Relaxed crystal structures

RuB2 (Pmmn), relaxed in PBE:
{"group": "Pmmn", "origin": 2, "cell": {"a": 2.874, "b": 4.656, "c": 4.051}, "sites": [["Ru", "2a", 0.25, 0.25, 0.1518], ["B", "4e", 0.25, 0.0543, 0.6363]]}

Mn2B (Fddd), relaxed in PBE:
{"group": "Fddd", "origin": 1, "cell": {"a": 4.134, "b": 7.183, "c": 14.316}, "sites": [["Mn", "16g", 0, 0, 0.419], ["Mn", "16f", 0, 0.1704, 0], ["B", "16g", 0, 0, 0.1243]]}

CrCoB (Pnma), relaxed in PBE:
{"group": "Pnma", "cell": {"a": 5.534, "b": 3.097, "c": 6.314}, "sites": [["Cr", "4c", 0.0263, 0.25, 0.667], ["Co", "4c", 0.1484, 0.25, 0.0592], ["B", "4c", 0.7693, 0.25, 0.1309]]}

Cr4ReB5 (Cmcm), relaxed in PBE:
{"group": "Cmcm", "cell": {"a": 14.833, "b": 7.966, "c": 2.953}, "sites": [["Re", "4c", 0, 0.1503, 0.25], ["Cr", "8g", 0.2014, 0.1456, 0.25], ["Cr", "8g", 0.3975, 0.14, 0.25], ["B", "4c", 0, 0.4384, 0.25], ["B", "8g", 0.201, 0.4365, 0.25], ["B", "8g", 0.3937, 0.4341, 0.25]]}

ReMn2B6 (Cmcm), relaxed in PBE:
{"group": "Cmcm", "cell": {"a": 8.476, "b": 4.889, "c": 7.171}, "sites": [["Re", "4c", 0, 0.3289, 0.25], ["Mn", "8g", 0.3313, 0.3353, 0.25], ["B", "8f", 0, 0.3277, 0.555], ["B", "16h", 0.3311, 0.3354, 0.5467]]}
